Relaxed structures: Fm-3m KCl(100) on F-43m SiC(100)

1 cell of KCl(100) on 2 of SiC(100), with [01-1] along [001]; the film is strained by −1.4% and −1.4% in the plane and +0.5% along its normal. The learned potential PET-MAD placed the film on the substrate, for up to three pairs of terminations. DFT then relaxed up to 6 Å on each side of the interface, with the rest of the substrate held and the rest of the film rigid, and the same atoms of each slab alone.

The interface (18 C, 6 Cl, 6 K and 18 Si atoms), relaxed in r2SCAN+rVV10:
48
Lattice="3.0762 3.0762 0 -3.0762 3.0762 0 0 0 50.4" pbc="T T F"
Si 1.528 1.548 6.553
C 1.538 2.413 8.196
C -1.538 3.746 8.193
Si 0 0.004 9.133
Si -0.002 3.078 9.134
C -0.082 1.541 10.239
C 0.082 4.617 10.238
Si 1.538 1.54 11.3
Si -1.538 1.54 11.37
C -1.538 3.093 12.42
C 1.538 3.063 12.42
Si 0 0 13.506
Si 0 3.076 13.506
C 0 1.538 14.593
C 0 4.614 14.593
Si -1.538 1.538 15.681
Si 1.538 1.538 15.681
C -1.538 3.076 16.768
C 1.538 3.076 16.768
Si 0 0 17.856
Si 0 3.076 17.856
C 0 1.538 18.944
C 0 4.614 18.944
Si -1.538 1.538 20.031
Si 1.538 1.538 20.031
C -1.536 3.076 21.117
C 1.535 3.076 21.117
Si 0 0 22.201
Si 0 3.073 22.211
C -0.001 1.524 23.296
C -0.001 4.626 23.289
Si -1.53 4.608 24.395
Si 1.528 4.608 24.395
C -1.589 3.076 25.477
C 1.586 3.076 25.477
Si -0.001 2.991 26.104
K -0.002 5.878 27.928
Cl -0.002 2.755 28.432
Cl -0.011 5.864 31.344
K -0.011 2.789 31.474
Cl -0.019 2.78 34.533
K -0.019 5.856 34.533
K -0.019 2.78 37.67
Cl -0.019 5.856 37.67
Cl -0.012 2.786 40.804
K -0.009 5.862 40.803
K -0.015 2.784 43.907
Cl -0.015 5.861 43.932

The strained slab of Fm-3m KCl(100) alone (6 Cl and 6 K atoms), relaxed in r2SCAN+rVV10:
12
Lattice="3.0762 3.0762 0 -3.0762 3.0762 0 0 0 28.8" pbc="T T F"
Cl -0.023 2.78 6.572
K -0.022 5.855 6.607
K -0.024 2.774 9.704
Cl -0.027 5.85 9.706
Cl -0.035 2.766 12.829
K -0.035 5.843 12.829
K -0.035 2.766 15.966
Cl -0.035 5.843 15.966
Cl -0.028 2.772 19.1
K -0.026 5.849 19.099
K -0.032 2.771 22.203
Cl -0.032 5.848 22.228

The interface (18 C, 6 Cl, 6 K and 18 Si atoms), relaxed in r2SCAN+rVV10:
48
Lattice="3.0762 3.0762 0 -3.0762 3.0762 0 0 0 51.2" pbc="T T F"
C -1.54 3.111 6.556
Si -2.813 3.08 7.714
Si -0.267 3.081 7.713
C -0.004 1.541 8.763
C 0.003 4.617 8.764
Si 1.538 1.551 9.862
Si 1.539 4.606 9.864
C -1.54 3.078 10.937
C 1.538 3.078 10.942
Si 0 0 12.034
Si -0.002 3.076 12.033
C 0 1.538 13.112
C 0 4.614 13.112
Si -1.538 1.538 14.2
Si 1.538 1.538 14.2
C -1.538 3.076 15.287
C 1.538 3.076 15.287
Si 0 0 16.375
Si 0 3.076 16.375
C 0 1.538 17.462
C 0 4.614 17.462
Si -1.538 1.538 18.55
Si 1.538 1.538 18.55
C -1.538 3.076 19.637
C 1.538 3.076 19.637
Si 0.002 0.003 20.726
Si 0.002 3.074 20.727
C -0.003 1.538 21.817
C 0.012 4.615 21.812
Si -1.537 1.538 22.926
Si -1.527 4.614 22.884
C 1.549 3.041 23.992
C -1.528 3.111 23.992
Si 0.012 0.216 25.067
Si 0.012 2.861 25.067
C -0.436 1.538 26.102
Cl -0.339 4.617 28.818
K -0.333 1.541 28.971
Cl -0.228 1.542 32.049
K -0.23 4.619 32.002
K -0.196 1.543 35.153
Cl -0.196 4.619 35.153
Cl -0.196 1.543 38.29
K -0.196 4.619 38.29
K -0.187 1.549 41.423
Cl -0.189 4.625 41.424
K -0.193 4.623 44.526
Cl -0.193 1.548 44.552
